Relaxed structures from a DFT study of these cases, among others:
- an antiparallel bilayer of PtSe2 on SnS2 in AbC AcB stacking; sites lettered from the bottom, anions in capitals, strained to a common lattice
- an antiparallel bilayer of PtSe2 on SnS2 in AbC BaC stacking; sites lettered from the bottom, anions in capitals, strained to a common lattice
- an antiparallel bilayer of PtSe2 on SnS2 midway between AbC AcB and AbC BaC stacking; sites lettered from the bottom, anions in capitals, strained to a common lattice
- an antiparallel bilayer of PtSe2 on SnS2 in AbC CbA stacking; sites lettered from the bottom, anions in capitals, strained to a common lattice
- an antiparallel bilayer of PtSe2 on SnS2 sliding from AbC AcB to AbC BaC stacking; sites lettered from the bottom, anions in capitals, strained to a common lattice
- an antiparallel bilayer of PtSe2 on SnS2 with its upper layer shifted 1/6 of the cell's long diagonal from AbC CbA stacking; sites lettered from the bottom, anions in capitals, strained to a common lattice
- an antiparallel bilayer of PtSe2 on SnS2 with its upper layer shifted 5/12 of the cell's long diagonal from AbC CbA stacking; sites lettered from the bottom, anions in capitals, strained to a common lattice
- an antiparallel bilayer of PtSe2 on SnS2 with its upper layer shifted 7/12 of the cell's long diagonal from AbC CbA stacking; sites lettered from the bottom, anions in capitals, strained to a common lattice

They can include metastable forms, forms that only their symmetry keeps from distorting, and reference structures, such as a clean host or a free molecule. Many lattices were held, and may come from another functional.

A free-standing sheet (1 Pt, 2 S, 2 Se and 1 Sn atoms), relaxed in r2SCAN+rVV10:
6
Lattice="3.1796 -1.8357 0 3.1796 1.8357 0 0 0 23" pbc="T T F"
S 0 0 6.808
Sn 2.12 0 8.27
S 4.239 0 9.735
Se 4.239 0 13.52
Pt 2.12 0 14.856
Se 0 0 16.191

A free-standing sheet (1 Pt, 2 S, 2 Se and 1 Sn atoms), relaxed in r2SCAN+rVV10 with the layers' lateral shift held:
6
Lattice="3.1796 -1.8357 0 3.1796 1.8357 0 0 0 23" pbc="T T F"
S 0.006 0 6.955
Sn 2.123 0 8.417
S 4.23 0 9.881
Se 5.302 0 13.374
Pt 3.179 0 14.709
Se 1.058 0 16.044

A free-standing sheet (1 Pt, 2 S, 2 Se and 1 Sn atoms), relaxed in r2SCAN+rVV10:
6
Lattice="3.1796 -1.8357 0 3.1796 1.8357 0 0 0 23" pbc="T T F"
S 0 0 7.165
Sn 2.12 0 8.627
S 4.239 0 10.091
Se 0 0 13.164
Pt 4.239 0 14.498
Se 2.12 0 15.835

A free-standing sheet (1 Pt, 2 S, 2 Se and 1 Sn atoms), relaxed in r2SCAN+rVV10 with the layers' lateral shift held:
6
Lattice="3.1796 -1.8357 0 3.1796 1.8357 0 0 0 23" pbc="T T F"
S 6.354 0 7.132
Sn 2.117 0 8.594
S 4.247 0 10.058
Se 0.529 0 13.198
Pt 4.769 0 14.531
Se 2.651 0 15.868

A free-standing sheet (1 Pt, 2 S, 2 Se and 1 Sn atoms), relaxed in r2SCAN+rVV10 with the layers' lateral shift held:
6
Lattice="3.1796 -1.8357 0 3.1796 1.8357 0 0 0 23" pbc="T T F"
S 6.355 0 7.098
Sn 2.118 0 8.559
S 4.245 0 10.023
Se 1.06 0 13.232
Pt 5.298 0 14.565
Se 3.18 0 15.902

A free-standing sheet (1 Pt, 2 S, 2 Se and 1 Sn atoms), relaxed in r2SCAN+rVV10 with the layers' lateral shift held:
6
Lattice="3.1796 -1.8357 0 3.1796 1.8357 0 0 0 23" pbc="T T F"
S 6.358 0 7.117
Sn 2.12 0 8.578
S 4.24 0 10.042
Se 1.591 0 13.214
Pt 5.828 0 14.545
Se 3.709 0 15.883

A free-standing sheet (1 Pt, 2 S, 2 Se and 1 Sn atoms), relaxed in r2SCAN+rVV10:
6
Lattice="3.1796 -1.8357 0 3.1796 1.8357 0 0 0 23" pbc="T T F"
S 0 0 7.154
Sn 2.12 0 8.615
S 4.239 0 10.078
Se 2.12 0 13.178
Pt 0 0 14.508
Se 4.239 0 15.847

A free-standing sheet (1 Pt, 2 S, 2 Se and 1 Sn atoms), relaxed in r2SCAN+rVV10 with the layers' lateral shift held:
6
Lattice="3.1796 -1.8357 0 3.1796 1.8357 0 0 0 23" pbc="T T F"
S 6.355 0 6.946
Sn 2.118 0 8.408
S 4.245 0 9.872
Se 3.177 0 13.383
Pt 1.061 0 14.717
Se 5.3 0 16.053

A free-standing sheet (1 Pt, 2 S, 2 Se and 1 Sn atoms), relaxed in rev-vdW-DF2:
6
Lattice="3.1997 -1.8473 0 3.1997 1.8473 0 0 0 23" pbc="T T F"
S 0 0 6.846
Sn 2.133 0 8.327
S 4.266 0 9.813
Se 4.266 0 13.47
Pt 2.133 0 14.811
Se 0 0 16.152

A free-standing sheet (1 Pt, 2 S, 2 Se and 1 Sn atoms), relaxed in rev-vdW-DF2 with the layers' lateral shift held:
6
Lattice="3.1997 -1.8473 0 3.1997 1.8473 0 0 0 23" pbc="T T F"
S 0.009 0 6.992
Sn 2.137 0 8.472
S 4.253 0 9.959
Se 5.335 0 13.325
Pt 3.199 0 14.665
Se 1.065 0 16.006

A free-standing sheet (1 Pt, 2 S, 2 Se and 1 Sn atoms), relaxed in rev-vdW-DF2:
6
Lattice="3.1997 -1.8473 0 3.1997 1.8473 0 0 0 23" pbc="T T F"
S 0 0 7.211
Sn 2.133 0 8.69
S 4.266 0 10.176
Se 0 0 13.106
Pt 4.266 0 14.445
Se 2.133 0 15.789

A free-standing sheet (1 Pt, 2 S, 2 Se and 1 Sn atoms), relaxed in rev-vdW-DF2 with the layers' lateral shift held:
6
Lattice="3.1997 -1.8473 0 3.1997 1.8473 0 0 0 23" pbc="T T F"
S 6.391 0 7.179
Sn 2.129 0 8.658
S 4.278 0 10.144
Se 0.532 0 13.139
Pt 4.799 0 14.477
Se 2.668 0 15.821

A free-standing sheet (1 Pt, 2 S, 2 Se and 1 Sn atoms), relaxed in rev-vdW-DF2 with the layers' lateral shift held:
6
Lattice="3.1997 -1.8473 0 3.1997 1.8473 0 0 0 23" pbc="T T F"
S 6.392 0 7.144
Sn 2.13 0 8.623
S 4.276 0 10.109
Se 1.067 0 13.174
Pt 5.331 0 14.512
Se 3.201 0 15.856

A free-standing sheet (1 Pt, 2 S, 2 Se and 1 Sn atoms), relaxed in rev-vdW-DF2 with the layers' lateral shift held:
6
Lattice="3.1997 -1.8473 0 3.1997 1.8473 0 0 0 23" pbc="T T F"
S 6.397 0 7.168
Sn 2.133 0 8.648
S 4.269 0 10.133
Se 1.601 0 13.151
Pt 5.864 0 14.486
Se 3.733 0 15.832

A free-standing sheet (1 Pt, 2 S, 2 Se and 1 Sn atoms), relaxed in rev-vdW-DF2:
6
Lattice="3.1997 -1.8473 0 3.1997 1.8473 0 0 0 23" pbc="T T F"
S 0 0 7.208
Sn 2.133 0 8.687
S 4.266 0 10.172
Se 2.133 0 13.113
Pt 0 0 14.446
Se 4.266 0 15.792

A free-standing sheet (1 Pt, 2 S, 2 Se and 1 Sn atoms), relaxed in rev-vdW-DF2 with the layers' lateral shift held:
6
Lattice="3.1997 -1.8473 0 3.1997 1.8473 0 0 0 23" pbc="T T F"
S 6.395 0 6.978
Sn 2.131 0 8.459
S 4.273 0 9.944
Se 3.197 0 13.339
Pt 1.068 0 14.678
Se 5.334 0 16.02

A free-standing sheet (1 Pt, 2 S, 2 Se and 1 Sn atoms), relaxed in optB86b-vdW:
6
Lattice="3.1954 -1.8449 0 3.1954 1.8449 0 0 0 23" pbc="T T F"
S 0 0 6.843
Sn 2.13 0 8.324
S 4.261 0 9.81
Se 4.261 0 13.469
Pt 2.13 0 14.812
Se 0 0 16.155

A free-standing sheet (1 Pt, 2 S, 2 Se and 1 Sn atoms), relaxed in optB86b-vdW with the layers' lateral shift held:
6
Lattice="3.1954 -1.8449 0 3.1954 1.8449 0 0 0 23" pbc="T T F"
S 0.009 0 6.988
Sn 2.134 0 8.468
S 4.248 0 9.954
Se 5.328 0 13.325
Pt 3.194 0 14.667
Se 1.064 0 16.011

A free-standing sheet (1 Pt, 2 S, 2 Se and 1 Sn atoms), relaxed in optB86b-vdW:
6
Lattice="3.1954 -1.8449 0 3.1954 1.8449 0 0 0 23" pbc="T T F"
S 0 0 7.205
Sn 2.13 0 8.684
S 4.261 0 10.17
Se 0 0 13.109
Pt 4.261 0 14.45
Se 2.13 0 15.795

A free-standing sheet (1 Pt, 2 S, 2 Se and 1 Sn atoms), relaxed in optB86b-vdW with the layers' lateral shift held:
6
Lattice="3.1954 -1.8449 0 3.1954 1.8449 0 0 0 23" pbc="T T F"
S 6.383 0 7.172
Sn 2.127 0 8.652
S 4.272 0 10.137
Se 0.532 0 13.142
Pt 4.793 0 14.482
Se 2.664 0 15.828

A free-standing sheet (1 Pt, 2 S, 2 Se and 1 Sn atoms), relaxed in optB86b-vdW with the layers' lateral shift held:
6
Lattice="3.1954 -1.8449 0 3.1954 1.8449 0 0 0 23" pbc="T T F"
S 6.384 0 7.137
Sn 2.128 0 8.617
S 4.27 0 10.103
Se 1.066 0 13.177
Pt 5.324 0 14.517
Se 3.196 0 15.862

A free-standing sheet (1 Pt, 2 S, 2 Se and 1 Sn atoms), relaxed in optB86b-vdW with the layers' lateral shift held:
6
Lattice="3.1954 -1.8449 0 3.1954 1.8449 0 0 0 23" pbc="T T F"
S 6.389 0 7.161
Sn 2.13 0 8.64
S 4.263 0 10.125
Se 1.599 0 13.155
Pt 5.857 0 14.492
Se 3.728 0 15.84

A free-standing sheet (1 Pt, 2 S, 2 Se and 1 Sn atoms), relaxed in optB86b-vdW:
6
Lattice="3.1954 -1.8449 0 3.1954 1.8449 0 0 0 23" pbc="T T F"
S 0 0 7.2
Sn 2.13 0 8.679
S 4.261 0 10.164
Se 2.13 0 13.117
Pt 0 0 14.452
Se 4.261 0 15.801

A free-standing sheet (1 Pt, 2 S, 2 Se and 1 Sn atoms), relaxed in optB86b-vdW with the layers' lateral shift held:
6
Lattice="3.1954 -1.8449 0 3.1954 1.8449 0 0 0 23" pbc="T T F"
S 6.386 0 6.976
Sn 2.128 0 8.456
S 4.268 0 9.942
Se 3.193 0 13.337
Pt 1.067 0 14.679
Se 5.327 0 16.023

A free-standing sheet (1 Pt, 2 S, 2 Se and 1 Sn atoms), relaxed in LDA:
6
Lattice="3.16 -1.8244 0 3.16 1.8244 0 0 0 23" pbc="T T F"
S 0 0 6.92
Sn 2.107 0 8.38
S 4.213 0 9.847
Se 4.213 0 13.451
Pt 2.107 0 14.765
Se 0 0 16.078

A free-standing sheet (1 Pt, 2 S, 2 Se and 1 Sn atoms), relaxed in LDA with the layers' lateral shift held:
6
Lattice="3.16 -1.8244 0 3.16 1.8244 0 0 0 23" pbc="T T F"
S 0.008 0 7.082
Sn 2.111 0 8.541
S 4.202 0 10.009
Se 5.268 0 13.289
Pt 3.159 0 14.602
Se 1.053 0 15.917

A free-standing sheet (1 Pt, 2 S, 2 Se and 1 Sn atoms), relaxed in LDA:
6
Lattice="3.16 -1.8244 0 3.16 1.8244 0 0 0 23" pbc="T T F"
S 0 0 7.335
Sn 2.107 0 8.793
S 4.213 0 10.26
Se 0 0 13.037
Pt 4.213 0 14.35
Se 2.107 0 15.666

A free-standing sheet (1 Pt, 2 S, 2 Se and 1 Sn atoms), relaxed in LDA with the layers' lateral shift held:
6
Lattice="3.16 -1.8244 0 3.16 1.8244 0 0 0 23" pbc="T T F"
S 6.311 0 7.298
Sn 2.103 0 8.756
S 4.226 0 10.225
Se 0.526 0 13.074
Pt 4.739 0 14.386
Se 2.635 0 15.702

A free-standing sheet (1 Pt, 2 S, 2 Se and 1 Sn atoms), relaxed in LDA with the layers' lateral shift held:
6
Lattice="3.16 -1.8244 0 3.16 1.8244 0 0 0 23" pbc="T T F"
S 6.311 0 7.264
Sn 2.103 0 8.723
S 4.225 0 10.191
Se 1.054 0 13.108
Pt 5.265 0 14.418
Se 3.161 0 15.735

A free-standing sheet (1 Pt, 2 S, 2 Se and 1 Sn atoms), relaxed in LDA with the layers' lateral shift held:
6
Lattice="3.16 -1.8244 0 3.16 1.8244 0 0 0 23" pbc="T T F"
S 6.316 0 7.293
Sn 2.106 0 8.751
S 4.218 0 10.219
Se 1.581 0 13.081
Pt 5.791 0 14.389
Se 3.687 0 15.708

A free-standing sheet (1 Pt, 2 S, 2 Se and 1 Sn atoms), relaxed in LDA:
6
Lattice="3.16 -1.8244 0 3.16 1.8244 0 0 0 23" pbc="T T F"
S 0 0 7.347
Sn 2.107 0 8.804
S 4.213 0 10.273
Se 2.107 0 13.028
Pt 0 0 14.333
Se 4.213 0 15.654

A free-standing sheet (1 Pt, 2 S, 2 Se and 1 Sn atoms), relaxed in LDA with the layers' lateral shift held:
6
Lattice="3.16 -1.8244 0 3.16 1.8244 0 0 0 23" pbc="T T F"
S 6.317 0 7.064
Sn 2.105 0 8.524
S 4.218 0 9.99
Se 3.159 0 13.307
Pt 1.055 0 14.62
Se 5.267 0 15.934

A free-standing sheet (1 Pt, 2 S, 2 Se and 1 Sn atoms), relaxed in r2SCAN+rVV10 with the layers' lateral shift held:
6
Lattice="3.1796 -1.8357 0 3.1796 1.8357 0 0 0 23" pbc="T T F"
S 3.177 1.829 7.036
Sn 2.118 -0.003 8.498
S 4.244 0.01 9.962
Se 1.06 0.456 13.293
Pt 5.299 0.46 14.627
Se 3.18 0.461 15.964
